Relaxed crystal structures

InIrO4 (P21/c), relaxed in r2SCANh:
{"group": "P2_1/c", "cell": {"a": 5.734, "b": 4.664, "c": 5.531, "beta": 109.07}, "sites": [["In", "2a", 0, 0, 0], ["Ir", "2d", 0.5, 0, 0.5], ["O", "4e", 0.1702, 0.1609, 0.3705], ["O", "4e", 0.3704, 0.7124, 0.6756]]}

LaIrO4 (P21/c), relaxed in r2SCAN:
{"group": "P2_1/c", "cell": {"a": 5.801, "b": 4.946, "c": 11.745, "beta": 108.7}, "sites": [["La", "4e", 0.3614, 0.4669, 0.1208], ["Ir", "4e", 0.0173, 0.0821, 0.8705], ["O", "4e", 0.9383, 0.2337, 0.0175], ["O", "4e", 0.9059, 0.4149, 0.7664], ["O", "4e", 0.331, 0.2317, 0.9335], ["O", "4e", 0.6785, 0.9827, 0.8087]]}
